Relaxed structures from a DFT study of a regular O atom near the interface of amorphous SiO2 on β-Ga2O3(-201)

They can include metastable forms and reference structures, such as a clean host or a free molecule. Learned potentials proposed many of the starting structures, and made any amorphous part.

A reaction's end (Ga60HO156Si33, charge +1), relaxed in r2SCAN:
250
Lattice="10.5862 0 0 0.3246 10.5813 0 0 0 27.0751" pbc="T T T"
Ga 8.016 0.608 0.328
Ga 4.093 6.846 0.281
Ga 10.234 2.936 0.577
Ga 1.736 4.827 0.637
O 9.788 1.144 0.823
O 3.503 5.173 0.822
O 5.794 7.218 0.922
O 8.01 9.439 0.91
O 1.414 3.069 1.012
O 8.944 6.58 1.071
O 2.096 0.36 1.235
O 10.736 8.92 1.272
O 7 1.706 1.365
O 3.005 7.99 1.383
Ga 6.345 8.878 1.351
O 4.142 2.356 1.517
O 6.283 4.504 1.467
O 9.079 3.896 1.566
O 5.102 10.165 1.618
O 0.818 5.995 1.689
Ga 4.558 4.125 2.237
Ga 0.09 0.093 2.255
Ga 5.445 1.259 2.272
Ga 2.448 2.192 2.273
Ga 7.467 3.299 2.328
Ga 6.576 6.137 2.338
Ga 9.014 8.46 2.268
Ga 3.484 9.552 2.399
Ga 9.695 5.476 2.547
Ga 1.448 7.544 2.466
O 7.185 8.02 2.988
O 0.782 1.538 3.281
O 2.954 3.701 3.347
O 1.687 9.31 3.349
O 9.497 10.066 3.261
O 5.072 5.698 3.397
O 10.037 7.294 3.425
O 5.787 2.881 3.455
O 7.944 5.301 3.45
O 6.348 0.133 3.638
O 8.541 2.279 3.647
O 3.141 0.735 3.67
O 0.142 4.373 3.724
O 4.52 8.559 3.691
H 2.149 0.781 3.779
O 2.323 6.534 3.799
Ga 8.028 0.616 4.199
Ga 10.221 2.695 4.23
Ga 1.845 4.821 4.26
Ga 4.043 6.883 4.297
Ga 6.184 9.066 4.28
Ga 5.595 3.084 5.274
Ga 7.769 5.22 5.309
Ga 9.927 7.311 5.305
Ga 1.535 9.386 5.273
Ga 3.444 0.902 5.583
O 5.152 1.386 5.87
O 7.29 3.537 5.859
O 9.466 5.631 5.884
O 1.028 7.736 5.867
O 3.217 9.78 5.899
O 0.063 0.04 6.017
O 6.574 6.412 6.023
O 8.724 8.512 5.996
O 7.902 0.71 6.067
O 2.243 2.144 6.135
O 10.095 2.805 6.09
O 4.424 4.24 6.082
O 1.678 4.901 6.116
O 3.85 7.011 6.133
O 6.023 9.161 6.097
Ga 0.679 1.561 7.145
Ga 8.297 2.46 7.101
Ga 10.499 4.542 7.134
Ga 5.056 5.772 7.12
Ga 2.079 6.649 7.12
Ga 7.204 7.913 7.118
Ga 9.399 10.031 7.058
Ga 6.126 0.346 7.167
Ga 2.884 3.676 7.171
Ga 4.239 8.761 7.176
O 9.502 1.214 8.108
O 3.277 5.398 8.143
O 0.53 6.072 8.141
O 5.457 7.537 8.116
O 2.68 8.174 8.145
O 7.624 9.665 8.101
O 4.838 10.372 8.093
O 6.783 1.873 8.188
O 1.095 3.313 8.188
O 8.944 3.947 8.177
O 10.424 8.938 8.248
O 1.716 0.469 8.334
O 6.106 4.703 8.318
O 8.257 6.803 8.289
O 3.932 2.589 8.38
Ga 7.774 5.146 8.936
Ga 9.939 7.274 8.855
Ga 1.517 9.378 8.891
Ga 3.38 0.936 9.024
Ga 5.6 3.057 8.997
Ga 9.351 1.336 9.966
Ga 3.129 5.52 10.01
Ga 5.274 7.66 9.994
Ga 7.436 9.811 9.984
Ga 0.954 3.423 10.075
O 7.003 8.079 10.41
O 9.165 10.233 10.408
O 4.832 5.951 10.477
O 0.427 1.758 10.592
O 2.644 3.863 10.625
O 9.819 7.304 10.701
O 4.181 8.924 10.679
O 1.317 9.42 10.716
O 5.971 0.37 10.815
O 3.151 1.141 10.822
O 5.618 3.234 10.844
O 7.663 5.196 10.8
O 2.018 6.769 10.765
O 10.353 4.573 10.946
O 8.319 2.283 11.286
Ga 7.981 7.036 11.632
Ga 10.223 9.168 11.633
Ga 0.495 6.176 11.715
Ga 5.742 4.917 11.834
Ga 2.694 8.365 11.756
Ga 1.489 0.697 11.939
Ga 6.428 1.835 11.991
Ga 8.769 4.132 12.013
Ga 4.666 10.45 11.98
Ga 3.548 2.803 12.05
O 8.643 8.653 12.476
O 6.37 6.48 12.636
O 10.38 0.166 12.662
O 2.943 9.995 12.71
O 4.768 1.585 12.808
O 0.698 7.857 12.84
O 4.199 4.423 12.861
Ga 9.126 1.403 12.98
O 1.929 2.304 12.952
O 1.43 5.148 13.022
O 8.976 5.948 12.965
O 3.659 7.274 12.992
O 6.979 3.696 13.176
O 5.707 9.37 13.185
O 7.475 0.741 13.357
O 9.691 3.101 13.372
Ga 3.096 5.692 13.63
Ga 7.481 9.509 13.572
Ga 5.384 7.637 13.726
Ga 0.848 3.54 13.766
Si 8.416 6.573 14.445
O 7.383 7.846 14.547
Si 0.562 7.886 14.477
Si 6.982 3.869 14.84
O 0.871 9.386 14.949
O 1.673 6.859 15.061
O 9.782 7.227 15.062
O 7.793 5.253 15.179
O 4.809 7.243 15.4
O 7.652 2.547 15.514
O 5.49 3.968 15.5
O 0.733 4.198 15.47
O 9.244 0.391 15.606
O 3.141 5.152 15.656
Si 1.504 5.503 15.969
Si 0.477 10.446 16.098
O 1.124 1.158 16.289
Si 8.088 1.262 16.388
O 3.218 2.785 16.423
Si 4.172 4.082 16.411
Si 4.831 8.04 16.763
O 3.886 9.384 16.841
O 6.836 0.35 16.876
O 6.358 8.486 17.153
Si 2.092 2.014 17.299
O 0.953 5.96 17.387
O 0.501 9.56 17.438
O 8.884 1.714 17.71
O 4.473 4.564 17.932
O 4.217 7.138 17.981
Si 6.732 9.804 18.002
O 2.983 1.062 18.226
O 8.06 4.141 18.171
O 1.268 2.969 18.324
Si 3.791 10.122 18.295
O 9.12 6.429 18.681
Si 4.85 5.909 18.799
O 6.45 6.136 18.797
Si 10.741 6.285 18.762
O 5.346 10.153 18.828
Si 8.415 2.727 18.86
Si 0.986 9.216 18.945
O 7.982 9.552 19.014
Si 7.877 5.47 19.084
O 2.577 9.438 19.152
O 0.72 7.673 19.313
O 7.045 2.193 19.558
Si 0.587 3.457 19.725
O 0.508 5.07 19.749
O 10.549 10.119 19.838
O 9.68 2.84 19.854
O 4.28 5.897 20.313
Si 8.999 9.816 20.259
O 7.88 4.988 20.631
O 8.114 0.471 21.115
Si 6.938 1.56 21.057
O 1.368 3.063 21.061
O 5.502 0.861 21.315
O 9.091 8.569 21.298
O 3.322 10.28 21.735
Si 4.372 5.602 21.918
Si 7.285 4.368 22.009
O 3.539 2.312 22.122
O 7.312 2.75 22.082
Si 4.131 0.831 22.167
O 5.722 4.747 22.163
Si 2.331 3.347 22.319
O 3.015 4.808 22.331
O 0.886 8.788 22.529
Si 9.824 8.668 22.745
Si 2.157 9.785 22.811
O 4.479 6.9 22.894
O 8.258 4.936 23.164
O 1.164 0.593 23.274
O 9.304 10.028 23.487
O 9.308 7.37 23.573
O 4.496 0.57 23.726
O 1.495 3.101 23.717
O 3.035 9.218 24.046
Si 8.244 6.247 24.107
O 6.706 6.661 24.21
Si 5.2 7.207 24.341
Si 0.946 1.726 24.378
O 5.521 8.789 24.601
Si 4.39 9.91 24.644
O 9.957 1.627 24.77
Si 9.007 0.275 24.866
O 7.678 0.761 25.622
O 8.655 5.851 25.61
O 4.272 6.71 25.561
O 1.718 1.412 25.79
O 9.904 9.738 25.925
O 4.104 10.424 26.163
O 10.786 7.257 26.314
O 1.792 9.383 26.361
Si 2.276 0.164 26.668
O 10.669 4.68 26.685
Si 0.349 8.806 26.694
Si 9.734 6.082 26.757

A reaction's end (Ga60HO156Si33, charge +1), relaxed in HSE06:
250
Lattice="10.5862 0 0 0.3246 10.5813 0 0 0 27.0751" pbc="T T T"
Ga 7.951 0.599 0.338
Ga 4.091 6.859 0.346
Ga 10.265 2.928 0.665
Ga 1.77 4.767 0.739
O 9.73 1.157 0.833
O 3.509 5.202 0.93
O 8.027 9.409 0.907
O 2.037 0.221 0.977
O 5.793 7.191 0.982
H 2.384 9.809 1.038
O 1.442 3.01 1.133
O 8.996 6.58 1.067
O 10.783 8.984 1.225
O 6.915 1.632 1.412
O 3.011 8.12 1.404
Ga 6.371 8.853 1.386
O 4.078 2.37 1.542
O 6.299 4.469 1.489
O 9.066 3.889 1.592
O 5.087 10.095 1.589
O 0.848 6.013 1.704
Ga 9.043 8.434 2.242
Ga 10.584 0.134 2.284
Ga 7.445 3.219 2.304
Ga 4.572 4.086 2.255
Ga 5.312 1.208 2.363
Ga 6.59 6.094 2.364
Ga 2.466 2.158 2.514
Ga 1.49 7.558 2.497
Ga 9.702 5.479 2.56
Ga 3.645 9.536 2.708
O 7.244 7.99 2.991
O 0.766 1.524 3.272
O 9.483 10.038 3.275
O 5.114 5.626 3.439
O 10.088 7.317 3.419
O 1.748 9.327 3.354
O 3.439 0.733 3.508
O 5.786 2.846 3.477
O 2.983 3.7 3.462
O 7.977 5.348 3.473
O 8.549 2.25 3.633
O 6.359 0.06 3.655
O 0.155 4.368 3.72
O 2.378 6.524 3.798
O 4.657 8.433 3.776
Ga 8.008 0.608 4.203
Ga 10.219 2.692 4.226
Ga 1.837 4.839 4.288
Ga 6.316 8.989 4.346
Ga 4.095 6.784 4.362
Ga 5.596 3.085 5.293
Ga 7.774 5.239 5.322
Ga 9.934 7.336 5.304
Ga 1.542 9.424 5.271
Ga 3.419 0.932 5.382
O 1.038 7.76 5.85
O 3.24 9.812 5.841
O 5.11 1.402 5.884
O 7.296 3.551 5.853
O 9.476 5.653 5.88
O 0.053 0.045 6.023
O 6.573 6.428 6.038
O 8.708 8.521 5.985
O 7.895 0.721 6.066
O 2.254 2.145 6.103
O 10.097 2.812 6.08
O 4.439 4.258 6.106
O 1.678 4.918 6.131
O 6.033 9.166 6.135
O 3.848 7.009 6.165
Ga 0.691 1.569 7.118
Ga 8.296 2.467 7.096
Ga 10.504 4.554 7.132
Ga 2.079 6.667 7.129
Ga 9.384 10.047 7.06
Ga 6.095 0.364 7.165
Ga 2.894 3.671 7.157
Ga 5.053 5.785 7.16
Ga 7.199 7.925 7.154
Ga 4.235 8.796 7.165
O 9.496 1.229 8.103
O 0.527 6.091 8.134
O 5.447 7.546 8.129
O 2.67 8.211 8.118
O 7.624 9.684 8.105
O 4.841 10.367 8.121
O 6.771 1.888 8.172
O 1.097 3.317 8.176
O 8.946 3.962 8.159
O 3.271 5.405 8.155
O 10.415 8.947 8.241
O 1.707 0.483 8.325
O 6.114 4.711 8.333
O 8.261 6.809 8.296
O 3.927 2.605 8.392
Ga 7.783 5.15 8.937
Ga 9.94 7.286 8.857
Ga 1.504 9.398 8.882
Ga 3.372 0.947 9.005
Ga 5.599 3.065 8.997
Ga 9.356 1.332 9.958
Ga 3.134 5.513 10.016
Ga 5.277 7.658 10.002
Ga 7.44 9.811 9.985
Ga 0.958 3.419 10.063
O 7.006 8.078 10.407
O 9.168 10.234 10.406
O 4.832 5.949 10.483
O 0.427 1.76 10.584
O 2.64 3.861 10.629
O 9.825 7.302 10.7
O 4.188 8.912 10.695
O 1.315 9.408 10.707
O 5.98 0.361 10.826
O 3.147 1.136 10.809
O 5.637 3.237 10.842
O 7.678 5.198 10.797
O 2.028 6.763 10.774
O 10.363 4.57 10.943
O 8.325 2.281 11.279
Ga 7.981 7.034 11.63
Ga 10.225 9.167 11.631
Ga 0.499 6.176 11.708
Ga 5.739 4.912 11.839
Ga 2.697 8.363 11.754
Ga 1.489 0.698 11.931
Ga 6.424 1.83 11.985
Ga 8.775 4.132 12.001
Ga 4.662 10.448 11.972
Ga 3.537 2.797 12.052
O 8.64 8.653 12.464
O 10.378 0.17 12.648
O 6.367 6.478 12.63
O 2.938 9.996 12.696
O 4.762 1.583 12.79
O 0.69 7.855 12.842
O 1.922 2.304 12.946
O 4.19 4.419 12.854
Ga 9.122 1.405 12.957
O 1.425 5.149 13.024
O 8.969 5.949 12.959
O 3.653 7.271 13
O 6.976 3.698 13.177
O 5.7 9.367 13.185
O 7.477 0.739 13.345
O 9.689 3.099 13.357
Ga 3.09 5.688 13.623
Ga 7.474 9.508 13.551
Ga 5.38 7.635 13.723
Ga 0.84 3.54 13.756
Si 8.41 6.574 14.432
O 7.383 7.847 14.53
Si 0.551 7.877 14.475
Si 6.983 3.876 14.834
O 0.857 9.373 14.958
O 1.659 6.851 15.059
O 9.772 7.222 15.055
O 7.795 5.255 15.171
O 4.807 7.235 15.398
O 7.641 2.553 15.516
O 5.498 3.993 15.502
O 0.744 4.189 15.462
O 9.246 0.404 15.594
O 3.136 5.156 15.665
Si 1.498 5.497 15.965
Si 0.471 10.452 16.087
O 1.142 1.149 16.256
Si 8.099 1.275 16.384
O 3.254 2.779 16.39
Si 4.18 4.094 16.409
Si 4.829 8.031 16.757
O 3.863 9.356 16.835
O 6.855 0.366 16.892
O 6.353 8.498 17.11
Si 2.119 2.009 17.248
O 0.935 5.958 17.377
O 0.474 9.596 17.443
O 8.929 1.737 17.678
O 4.476 4.568 17.935
O 4.253 7.138 17.998
Si 6.721 9.799 17.978
O 3 1.059 18.182
O 8.162 4.171 18.177
O 1.304 2.985 18.256
Si 3.776 10.114 18.275
O 9.145 6.453 18.737
Si 8.5 2.746 18.84
Si 4.874 5.901 18.809
O 6.476 6.106 18.801
Si 10.763 6.289 18.767
O 5.333 10.129 18.802
Si 0.956 9.234 18.941
O 7.957 9.508 18.991
Si 7.911 5.474 19.106
O 2.544 9.474 19.138
O 0.746 7.681 19.297
O 7.121 2.232 19.514
Si 0.665 3.456 19.674
O 0.559 5.066 19.737
O 9.767 2.825 19.837
O 10.489 10.098 19.843
O 4.318 5.902 20.333
Si 8.937 9.783 20.253
O 7.896 4.978 20.646
O 1.534 3.029 20.947
Si 6.898 1.594 20.987
O 7.969 0.406 21.099
O 5.368 1.083 21.105
O 9.048 8.54 21.291
O 3.237 10.387 21.643
Si 4.391 5.583 21.935
Si 7.293 4.346 22.012
Si 4.114 0.857 22.09
O 7.322 2.729 22.052
O 5.728 4.71 22.162
Si 2.305 3.36 22.319
O 3.018 4.804 22.322
O 3.483 2.285 22.434
O 0.839 8.819 22.501
Si 9.78 8.646 22.734
Si 2.112 9.829 22.732
O 4.514 6.837 22.961
O 8.246 4.908 23.18
O 1.111 0.607 23.255
O 4.749 0.332 23.478
O 9.213 9.98 23.479
O 1.276 3.173 23.591
O 9.291 7.339 23.562
O 3.07 9.224 23.884
Si 8.26 6.206 24.14
Si 0.777 1.791 24.265
O 6.721 6.604 24.321
Si 5.2 7.114 24.431
Si 4.436 9.866 24.498
O 9.804 1.627 24.647
O 5.472 8.692 24.741
Si 8.909 0.255 24.839
O 7.6 0.723 25.632
O 8.748 5.795 25.611
O 4.256 6.609 25.631
O 1.552 1.528 25.697
O 3.717 0.025 25.897
O 9.87 9.764 25.907
O 1.757 9.404 26.143
O 10.804 7.274 26.309
Si 2.206 0.229 26.373
Si 0.338 8.835 26.641
O 0.144 4.659 26.749
Si 9.804 6.066 26.774

A reaction's end (Ga60HO156Si33, charge +1), relaxed in HSE06:
250
Lattice="10.5862 0 0 0.3246 10.5813 0 0 0 27.0751" pbc="T T T"
Ga 7.785 0.636 0.213
Ga 4.044 6.854 0.314
Ga 10.156 3.051 0.512
O 9.571 1.29 0.646
Ga 1.719 4.769 0.711
O 7.992 9.448 0.84
O 3.455 5.194 0.866
O 5.743 7.197 0.958
O 1.304 3.043 1.098
O 8.959 6.651 1.081
O 2.087 0.366 1.193
Ga 6.353 8.85 1.321
O 10.745 9.057 1.273
O 6.844 1.666 1.356
O 2.939 8.028 1.44
O 4.069 2.403 1.469
O 8.985 3.944 1.545
O 6.237 4.505 1.49
O 5.115 10.128 1.506
O 0.769 5.984 1.685
Ga 10.303 0.323 2.034
Ga 4.501 4.098 2.238
Ga 8.991 8.459 2.227
Ga 5.256 1.233 2.343
Ga 2.413 2.068 2.326
Ga 7.383 3.237 2.262
Ga 6.518 6.123 2.374
Ga 3.54 9.612 2.393
Ga 1.404 7.527 2.472
Ga 9.646 5.473 2.551
O 7.184 8.036 2.962
O 0.675 1.407 3.227
O 9.402 10.1 3.193
O 2.89 3.662 3.356
O 5.02 5.676 3.416
O 10.092 7.362 3.406
O 3.425 0.747 3.455
O 5.748 2.872 3.456
O 7.938 5.402 3.469
H 1.502 10.295 3.491
O 6.296 0.117 3.638
O 8.518 2.253 3.572
O 1.779 9.354 3.578
O 10.689 4.343 3.705
O 4.527 8.53 3.667
O 2.277 6.533 3.801
Ga 7.949 0.628 4.189
Ga 10.191 2.657 4.202
Ga 1.805 4.802 4.253
Ga 4.003 6.883 4.295
Ga 6.168 9.052 4.274
Ga 3.421 0.934 5.312
Ga 5.596 3.075 5.277
Ga 7.777 5.228 5.315
Ga 9.937 7.327 5.292
Ga 1.599 9.354 5.539
O 7.301 3.534 5.823
O 5.103 1.396 5.87
O 9.483 5.641 5.859
O 1.033 7.688 5.904
O 3.297 9.833 5.907
O 7.895 0.716 6.05
O 6.584 6.409 6.038
O 8.74 8.514 5.997
O 0.065 0.019 6.071
O 2.248 2.119 6.081
O 10.09 2.781 6.058
O 4.436 4.239 6.089
O 1.677 4.881 6.109
O 3.846 7.012 6.129
O 6.037 9.152 6.094
Ga 6.093 0.361 7.15
Ga 0.695 1.565 7.129
Ga 8.294 2.459 7.087
Ga 2.898 3.642 7.129
Ga 10.506 4.538 7.114
Ga 5.057 5.776 7.113
Ga 2.095 6.618 7.145
Ga 7.213 7.916 7.114
Ga 9.377 10.04 7.079
Ga 4.272 8.786 7.187
O 9.488 1.224 8.107
O 8.942 3.96 8.134
O 3.278 5.39 8.14
O 0.534 6.052 8.147
O 5.455 7.534 8.116
O 2.666 8.21 8.093
O 7.626 9.678 8.087
O 6.767 1.886 8.154
O 1.094 3.293 8.162
O 4.879 10.351 8.151
O 1.717 0.466 8.33
O 6.111 4.706 8.311
O 8.268 6.805 8.281
O 10.428 8.933 8.252
O 3.926 2.593 8.379
Ga 7.779 5.148 8.92
Ga 9.95 7.266 8.85
Ga 1.514 9.385 8.905
Ga 3.385 0.933 9
Ga 5.597 3.063 8.983
Ga 9.357 1.321 9.963
Ga 3.139 5.501 10.009
Ga 5.283 7.645 9.994
Ga 7.439 9.801 9.971
Ga 0.96 3.408 10.053
O 7.011 8.068 10.394
O 9.168 10.22 10.397
O 4.838 5.937 10.471
O 0.431 1.748 10.577
O 2.642 3.85 10.615
O 9.832 7.29 10.695
O 4.188 8.896 10.689
O 1.321 9.4 10.72
O 5.988 0.351 10.824
O 3.153 1.127 10.805
O 5.642 3.228 10.829
O 7.682 5.189 10.784
O 2.036 6.754 10.768
O 10.369 4.559 10.939
O 8.327 2.272 11.279
Ga 7.984 7.024 11.621
Ga 10.225 9.158 11.63
Ga 0.506 6.167 11.703
Ga 5.744 4.901 11.831
Ga 2.706 8.351 11.764
Ga 1.494 0.688 11.931
Ga 6.43 1.824 11.98
Ga 3.541 2.786 12.043
Ga 8.779 4.126 11.995
Ga 4.669 10.439 11.968
O 8.642 8.643 12.458
O 10.378 0.164 12.642
O 6.369 6.471 12.62
O 2.947 9.989 12.696
O 4.768 1.576 12.784
O 4.193 4.409 12.841
O 0.697 7.848 12.84
O 1.925 2.297 12.94
Ga 9.125 1.4 12.964
O 1.431 5.143 13.019
O 8.97 5.939 12.953
O 3.661 7.26 13.007
O 6.977 3.689 13.172
O 5.705 9.357 13.177
O 7.482 0.73 13.346
O 9.693 3.094 13.354
Ga 7.477 9.501 13.546
Ga 3.098 5.673 13.621
Ga 5.39 7.626 13.727
Ga 0.846 3.534 13.754
Si 8.413 6.565 14.426
O 7.386 7.838 14.524
Si 0.554 7.877 14.474
Si 6.982 3.866 14.831
O 9.774 7.217 15.047
O 0.854 9.377 14.951
O 1.661 6.852 15.061
O 7.793 5.247 15.164
O 4.828 7.243 15.408
O 7.648 2.546 15.511
O 5.494 3.976 15.497
O 0.75 4.187 15.458
O 9.261 0.41 15.617
O 3.143 5.155 15.654
Si 1.504 5.495 15.962
Si 0.487 10.448 16.097
O 1.152 1.146 16.285
Si 8.101 1.276 16.393
O 3.238 2.797 16.428
Si 4.184 4.098 16.415
Si 4.856 8.04 16.767
O 3.904 9.375 16.839
O 6.859 0.359 16.889
O 6.381 8.493 17.14
Si 2.118 2.008 17.29
O 0.943 5.944 17.377
O 0.508 9.569 17.438
O 8.898 1.746 17.703
O 4.495 4.586 17.93
O 4.258 7.15 18.001
Si 6.746 9.804 17.998
O 3.019 1.06 18.207
O 8.092 4.164 18.199
O 1.293 2.955 18.317
Si 3.807 10.117 18.287
O 9.146 6.435 18.727
Si 4.875 5.916 18.817
O 6.475 6.136 18.837
Si 10.765 6.281 18.765
O 5.36 10.14 18.82
Si 8.447 2.744 18.867
Si 0.995 9.218 18.938
O 7.989 9.543 19.013
Si 7.902 5.479 19.125
O 2.582 9.456 19.142
O 0.757 7.67 19.294
O 7.082 2.212 19.562
Si 0.625 3.454 19.715
O 0.552 5.065 19.742
O 10.547 10.104 19.834
O 9.718 2.843 19.853
O 4.301 5.899 20.331
Si 8.998 9.806 20.257
O 7.905 4.989 20.668
Si 6.945 1.568 21.049
O 1.421 3.054 21.038
O 8.095 0.453 21.113
O 5.485 0.909 21.257
O 9.102 8.556 21.287
O 3.312 10.304 21.718
Si 4.387 5.598 21.935
Si 7.295 4.36 22.034
Si 4.143 0.83 22.149
O 7.322 2.742 22.089
O 3.542 2.305 22.202
O 5.734 4.74 22.173
Si 2.338 3.348 22.325
O 3.027 4.805 22.336
O 0.896 8.787 22.52
Si 9.836 8.649 22.73
Si 2.163 9.79 22.8
O 4.492 6.878 22.931
O 8.247 4.924 23.208
O 1.172 0.587 23.29
O 9.312 10.002 23.467
O 9.308 7.355 23.555
O 4.589 0.498 23.665
O 1.452 3.114 23.692
O 3.061 9.211 24.009
Si 8.245 6.252 24.126
O 6.706 6.656 24.255
Si 0.91 1.741 24.357
Si 5.192 7.184 24.389
Si 4.404 9.907 24.623
O 9.911 1.641 24.7
O 5.503 8.758 24.685
Si 8.989 0.28 24.821
O 7.609 0.736 25.499
O 8.683 5.902 25.632
O 4.253 6.684 25.598
O 1.648 1.458 25.791
O 9.911 9.795 25.915
O 4.084 10.52 26.091
O 1.807 9.42 26.317
O 10.802 7.323 26.354
Si 2.27 0.216 26.639
O 10.666 4.721 26.686
Si 0.364 8.88 26.69
Si 9.759 6.144 26.779
